Relaxed surfaces of SiBAs (Imm2)

Miller indices refer to the conventional cell with roughly a = 3.5 Å, b = 10.6 Å, c = 5.0 Å. A slab's termination, or an adsorbate's site, needn't be the most stable one. Unless it was free, the lattice is the bulk crystal's, which may come from another functional.

A (101) slab (10 As, 10 B and 10 Si atoms), relaxed in r2SCAN with the first 6 atoms held:
30
Lattice="6.1178 0 0 -3.0354 5.3117 0 0 0 26.2325" pbc="T T F"
As 4.99 1.869 12.717
As -0.853 5.26 12.717
Si 1.933 3.331 12.907
B 3.054 1.725 13.488
B -0.018 3.507 13.488
Si 3.04 5.239 13.515
As 3.48 2.041 6.885
As 0.046 4.034 6.885
Si 1.207 2.079 7.452
Si 0.072 0.124 7.577
B 4.165 0.265 7.827
B -1.836 3.748 7.827
As 3.971 0.162 9.888
Si 0.866 1.492 9.908
As -1.83 3.528 9.888
B 5.089 1.753 10.641
Si 2.004 3.453 10.568
B -1.003 5.288 10.641
As 3.179 1.68 15.602
As -0.119 3.593 15.602
Si 2.951 5.085 15.8
B 4.04 3.453 16.314
B 0.993 5.221 16.314
Si 0.97 1.672 16.53
As 4.024 0.038 18.457
As -1.964 3.513 18.457
B 2.017 0.012 18.781
B -0.99 1.757 18.781
Si 0.995 1.715 18.921
Si 2.112 3.64 19.822

A (010) slab (6 As, 6 B and 6 Si atoms), relaxed in r2SCAN:
18
Lattice="3.5304 0 0 0 5.0251 0 0 0 28.2905" pbc="T T F"
As 0 3.731 6.767
B 1.765 2.821 7.458
Si 0 4.997 8.777
Si 1.765 1.435 8.876
B 1.765 2.456 10.655
As 0 3.637 10.741
As 1.765 1.113 12.24
B 0 4.965 12.363
Si 1.765 2.499 14.145
Si 0 3.956 14.145
B 0 4.965 15.927
As 1.765 1.113 16.05
As 0 3.637 17.55
B 1.765 2.456 17.635
Si 1.765 1.435 19.414
Si 0 4.997 19.514
B 1.765 2.821 20.833
As 0 3.731 21.524

A (112) slab (12 As, 12 B and 12 Si atoms), relaxed in r2SCAN with the first 14 atoms held:
36
Lattice="6.1178 0 0 -2.0168 7.6346 0 0 0 25.7801" pbc="T T F"
Si 5.057 0.502 10.801
Si 1.933 6.141 10.96
As -1.128 4.716 11.337
B -0.018 6.524 11.431
As 2.183 2.938 12.064
B 3.054 4.874 12.106
Si -0.042 3.22 12.811
Si 4.969 1.224 12.969
As -0.109 7.434 13.347
B 3.018 1.607 13.441
As 3.201 5.656 14.074
B 4.072 7.592 14.115
Si 0.976 5.938 14.82
Si -0.131 3.942 14.979
As 1.157 7.029 7.341
Si 0.195 1.127 7.745
As 4.398 5.214 7.899
B 4.34 0.869 8.001
B -0.773 7.124 8.11
Si 2.147 5.335 8.678
Si 0.863 3.286 8.847
As 3.913 2.191 9.418
B -1.006 3.924 9.411
As 1.204 0.283 10.12
B 2.008 2.21 10.162
As 2.937 2.481 15.328
B 4.021 4.271 15.37
As 0.064 0.732 16.083
B 1.005 2.63 16.057
Si 4.086 1.351 17.1
B -1.092 6.791 17.065
Si 0.908 6.845 17.137
As 3.907 5.05 17.343
B 1.862 5.171 17.627
As 1.096 3.334 18.046
Si 4.789 3.153 18.744

A (130) slab (20 As, 20 B and 20 Si atoms), relaxed in r2SCAN:
60
Lattice="5.0251 0 0 0 14.9723 0 0 0 26.3734" pbc="T T F"
Si 4.742 4.187 7.449
B 3.403 2.696 7.697
Si 3.236 11.889 7.891
As 3.901 0.779 8.035
As 0.749 9.037 8.092
As 1.348 13.43 8.192
Si 1.789 3.701 8.313
As 3.737 6.194 8.274
B 4.499 10.661 8.626
Si 4.94 2.512 9.344
B 5.005 7.454 9.433
Si 2.515 10.012 9.363
B 0.026 12.247 9.441
B 2.527 14.817 9.377
B 2.549 5.05 9.582
Si 1.559 1.212 10.587
As 1.175 6.184 10.613
As 3.719 13.549 10.569
Si 3.996 8.706 10.656
As 3.691 3.851 10.884
As 1.203 11.276 10.88
Si 0.069 0.006 11.877
B 2.514 2.476 11.94
B 5.019 9.943 11.949
B 2.532 12.466 11.934
B 0.032 4.991 11.953
Si 2.547 7.504 11.981
As 1.187 3.65 13.096
As 3.673 11.115 13.055
Si 4.048 6.226 13.208
Si 1.536 13.735 13.165
As 3.699 1.339 13.277
As 1.16 8.846 13.318
B 0.002 2.513 14.434
B 0.019 7.495 14.44
B 2.506 10.018 14.425
Si 0.034 12.457 14.392
B 2.544 14.97 14.42
Si 2.582 4.983 14.497
As 1.179 1.138 15.49
As 3.716 8.685 15.493
Si 1.483 11.255 15.718
Si 4.072 3.777 15.787
As 1.206 6.412 15.804
As 3.687 13.777 15.761
B 0.036 14.911 16.791
B 2.539 7.714 16.932
B 2.492 12.507 16.941
Si 2.427 2.477 17.029
B 0.015 5.144 16.996
Si 0.003 9.949 17.011
B 1.987 9.3 17.748
Si 4.302 1.288 18.06
As 1.225 13.767 18.099
As 3.86 6.531 18.181
As 1.389 4.21 18.338
As 3.262 10.924 18.281
Si 0.723 8.072 18.482
B 0.891 2.292 18.676
Si 2.23 0.801 18.924
